Relaxed structures from a DFT study of these cases:
- the etch reaction Mo(s) + Hhfac(g) → Mo(hfac)(g) + 0.5 H2(g) of bulk Mo (Im-3m)
- the reaction Mo* + Hhfac(g) → Mo(hfac)(g) + 0.5 H2(g) at the added Mo atom (originally bonded to 4 Mo) on Mo(110) with an adatom
- the reaction Mo(hfac)* → Mo(hfac)(g) at the added Mo atom (originally bonded to 4 Mo) on Mo(110) with an adatom
- the reaction Mo* + Hhfac(g) → Mo(hfac)* + 0.5 H2(g) at the added Mo atom (originally bonded to 4 Mo) on Mo(110) with an adatom
- the added Mo atom (originally bonded to 4 Mo) carrying 1 hfac on Mo(110) with an adatom

They can include metastable forms and reference structures, such as a clean host or a free molecule. Learned potentials proposed many of the starting structures, and made any amorphous part.

A slab (C5F6HMo76O2), relaxed in r2SCAN+rVV10 with the first 25 atoms held:
90
Lattice="15.7201 0 0 7.8601 11.1158 0 0 0 25" pbc="T T F"
Mo 0 0 6
Mo 3.144 0 6
Mo 6.288 0 6
Mo 9.432 0 6
Mo 12.576 0 6
Mo 1.572 2.223 6
Mo 4.716 2.223 6
Mo 7.86 2.223 6
Mo 11.004 2.223 6
Mo 14.148 2.223 6
Mo 3.144 4.446 6
Mo 6.288 4.446 6
Mo 9.432 4.446 6
Mo 12.576 4.446 6
Mo 15.72 4.446 6
Mo 4.716 6.67 6
Mo 7.86 6.67 6
Mo 11.004 6.67 6
Mo 14.148 6.67 6
Mo 17.292 6.67 6
Mo 6.288 8.893 6
Mo 9.432 8.893 6
Mo 12.576 8.893 6
Mo 15.72 8.893 6
Mo 18.864 8.893 6
Mo 4.713 0.001 8.142
Mo 7.864 0.016 8.134
Mo 3.138 2.218 8.148
Mo 6.283 2.224 8.132
Mo 9.424 2.222 8.125
Mo 12.611 2.222 8.12
Mo 15.72 2.229 8.141
Mo 4.705 4.446 8.148
Mo 7.824 4.449 8.091
Mo 11.032 4.449 8.121
Mo 17.289 4.448 8.146
Mo 6.283 6.679 8.14
Mo 9.426 6.688 8.146
Mo 15.732 6.678 8.111
Mo 7.855 8.902 8.118
Mo 14.181 8.894 8.094
Mo 17.298 8.896 8.14
Mo 20.436 8.886 8.14
Mo 18.869 11.103 8.143
Mo 22.016 11.112 8.137
Mo 14.167 4.48 8.159
Mo 12.573 6.683 8.205
Mo 18.863 6.663 8.157
Mo 11.002 8.891 8.189
Mo 9.438 11.109 8.167
Mo 15.759 8.92 10.237
Mo 6.308 0.017 10.292
Mo 4.724 2.223 10.284
Mo 7.872 2.194 10.312
Mo 11.033 2.155 10.335
Mo 14.134 2.21 10.276
Mo 17.282 2.238 10.295
Mo 9.383 4.431 10.271
Mo 15.707 4.43 10.281
Mo 18.859 4.45 10.294
Mo 6.29 4.454 10.253
Mo 7.811 6.705 10.255
Mo 17.278 6.674 10.273
Mo 20.419 6.682 10.298
Mo 6.309 8.898 10.289
Mo 18.874 8.894 10.293
Mo 12.683 8.986 10.342
Mo 7.879 11.091 10.277
Mo 17.305 11.107 10.328
Mo 20.463 11.074 10.3
Mo 3.155 0.094 10.374
Mo 12.504 4.385 10.355
Mo 10.874 6.644 10.425
Mo 14.161 6.725 10.421
Mo 9.456 8.897 10.384
O 11.995 5.637 12.022
O 10.605 8.034 12.014
Mo 10.726 3.832 12.117
C 11.835 8.633 12.308
C 13.182 6.343 12.375
C 13.048 7.807 12.387
F 10.887 10.754 12.805
H 13.839 8.289 12.952
C 11.679 9.727 13.322
F 14.03 4.423 13.477
C 13.79 5.742 13.613
F 12.835 10.288 13.675
F 14.942 6.341 13.937
F 11.048 9.337 14.431
F 12.959 5.86 14.679

A slab (C5F6HMo76O2), relaxed in r2SCAN+rVV10 with the first 25 atoms held:
90
Lattice="15.7201 0 0 7.8601 11.1158 0 0 0 25" pbc="T T F"
Mo 0 0 6
Mo 3.144 0 6
Mo 6.288 0 6
Mo 9.432 0 6
Mo 12.576 0 6
Mo 1.572 2.223 6
Mo 4.716 2.223 6
Mo 7.86 2.223 6
Mo 11.004 2.223 6
Mo 14.148 2.223 6
Mo 3.144 4.446 6
Mo 6.288 4.446 6
Mo 9.432 4.446 6
Mo 12.576 4.446 6
Mo 15.72 4.446 6
Mo 4.716 6.67 6
Mo 7.86 6.67 6
Mo 11.004 6.67 6
Mo 14.148 6.67 6
Mo 17.292 6.67 6
Mo 6.288 8.893 6
Mo 9.432 8.893 6
Mo 12.576 8.893 6
Mo 15.72 8.893 6
Mo 18.864 8.893 6
Mo 4.729 0.003 8.149
Mo 6.27 2.229 8.116
Mo 12.57 2.231 8.125
Mo 15.757 2.212 8.112
Mo 4.708 4.447 8.145
Mo 7.815 4.444 8.108
Mo 10.941 4.434 8.103
Mo 14.179 4.436 8.095
Mo 6.288 6.675 8.132
Mo 12.573 6.704 8.119
Mo 18.863 6.663 8.14
Mo 7.861 8.889 8.132
Mo 11.006 8.892 8.135
Mo 14.16 8.894 8.137
Mo 17.287 8.883 8.117
Mo 20.427 8.891 8.131
Mo 9.44 11.11 8.146
Mo 22.002 11.113 8.145
Mo 7.866 0.02 8.177
Mo 10.996 0.029 8.179
Mo 3.151 2.224 8.152
Mo 9.425 2.232 8.189
Mo 17.299 4.447 8.155
Mo 9.433 6.665 8.161
Mo 15.716 6.668 8.152
Mo 12.551 4.551 10.13
Mo 6.269 4.459 10.242
Mo 1.557 2.204 10.286
Mo 4.711 2.214 10.275
Mo 14.194 2.227 10.338
Mo 15.717 4.446 10.326
Mo 18.84 4.453 10.284
Mo 7.849 6.688 10.288
Mo 14.161 6.673 10.334
Mo 17.285 6.677 10.307
Mo 20.433 6.695 10.295
Mo 6.297 8.863 10.292
Mo 9.43 8.901 10.297
Mo 12.582 8.878 10.29
Mo 15.727 8.863 10.287
Mo 18.863 8.881 10.28
Mo 17.313 11.013 10.31
Mo 7.875 11.08 10.3
Mo 11.002 11.109 10.286
Mo 14.137 11.093 10.29
Mo 20.482 11.114 10.276
Mo 7.827 2.291 10.387
Mo 9.412 4.486 10.363
Mo 10.995 6.773 10.378
Mo 11.156 2.162 10.644
O 9.721 1.205 11.896
Mo 13.213 3.64 12.097
C 8.612 1.929 12.371
C 8.783 3.378 12.422
C 10.096 4.053 12.432
O 11.21 3.206 12.548
F 11.066 6.212 12.87
H 7.992 3.896 12.951
F 15.41 11.112 13.248
C 10.21 5.235 13.367
C 7.947 1.255 13.537
F 9.046 5.85 13.589
F 6.86 1.941 13.926
F 8.768 1.16 14.6
F 10.737 4.901 14.553

A slab (C5F6HMo76O2), relaxed in r2SCAN+rVV10 with the first 25 atoms held:
90
Lattice="15.7201 0 0 7.8601 11.1158 0 0 0 25" pbc="T T F"
Mo 0 0 6
Mo 3.144 0 6
Mo 6.288 0 6
Mo 9.432 0 6
Mo 12.576 0 6
Mo 1.572 2.223 6
Mo 4.716 2.223 6
Mo 7.86 2.223 6
Mo 11.004 2.223 6
Mo 14.148 2.223 6
Mo 3.144 4.446 6
Mo 6.288 4.446 6
Mo 9.432 4.446 6
Mo 12.576 4.446 6
Mo 15.72 4.446 6
Mo 4.716 6.67 6
Mo 7.86 6.67 6
Mo 11.004 6.67 6
Mo 14.148 6.67 6
Mo 17.292 6.67 6
Mo 6.288 8.893 6
Mo 9.432 8.893 6
Mo 12.576 8.893 6
Mo 15.72 8.893 6
Mo 18.864 8.893 6
Mo 1.572 0.003 8.13
Mo 7.861 0.006 8.13
Mo 11.009 0.001 8.141
Mo 14.145 0.002 8.135
Mo 3.146 2.218 8.145
Mo 6.283 2.213 8.143
Mo 9.428 2.206 8.139
Mo 15.714 2.227 8.145
Mo 7.813 4.432 8.108
Mo 17.296 4.439 8.147
Mo 11.012 4.456 8.099
Mo 9.405 6.664 8.117
Mo 15.742 6.661 8.118
Mo 7.868 8.901 8.149
Mo 14.171 8.898 8.108
Mo 17.297 8.897 8.136
Mo 20.441 8.891 8.146
Mo 12.576 2.244 8.161
Mo 4.697 4.447 8.151
Mo 14.173 4.456 8.154
Mo 6.284 6.674 8.152
Mo 12.586 6.668 8.155
Mo 18.861 6.667 8.153
Mo 11.011 8.894 8.16
Mo 12.576 11.096 8.156
Mo 15.76 8.936 10.25
Mo 3.137 0.023 10.313
Mo 9.443 0.011 10.298
Mo 15.709 0.014 10.296
Mo 1.579 2.209 10.282
Mo 4.711 2.214 10.284
Mo 7.853 2.165 10.311
Mo 10.992 2.238 10.339
Mo 14.147 2.17 10.283
Mo 3.157 4.444 10.289
Mo 6.299 4.432 10.27
Mo 9.414 4.414 10.254
Mo 15.718 4.413 10.322
Mo 7.824 6.664 10.283
Mo 10.915 6.744 10.33
Mo 14.174 6.7 10.304
Mo 17.316 6.68 10.254
Mo 20.438 6.675 10.298
Mo 18.88 8.896 10.291
Mo 21.993 8.887 10.292
Mo 9.406 8.982 10.279
Mo 14.155 11.093 10.297
Mo 20.436 11.108 10.29
Mo 12.523 4.412 10.446
Mo 12.65 8.887 10.483
Mo 10.776 5.139 12.151
C 13.765 6.062 12.391
O 10.939 7.24 12.408
O 12.839 5.011 12.469
C 13.39 7.486 12.457
C 12.052 8.075 12.495
F 15.549 4.539 12.776
H 14.135 8.095 12.958
C 14.919 5.677 13.279
F 15.871 6.61 13.378
F 10.701 9.804 13.398
C 11.821 9.079 13.601
F 12.846 9.941 13.724
F 14.546 5.345 14.517
F 11.668 8.469 14.795

A molecule (C5F6HMoO2, net moment 3 μB), relaxed in r2SCAN+rVV10:
15
C5F6HMoO2
Mo 2.396 -1.255 -0.923
O 1.671 0.454 -1.365
C 0.527 0.85 -0.811
C 0.124 2.215 -1.279
F -1.027 2.623 -0.723
F 1.065 3.138 -0.988
F -0.039 2.252 -2.619
C -0.237 0.126 0.094
C 0.027 -1.14 0.598
C -0.888 -1.815 1.574
F -1.351 -2.988 1.091
F -1.953 -1.057 1.878
F -0.254 -2.106 2.729
O 1.08 -1.899 0.3
H -1.141 0.601 0.445
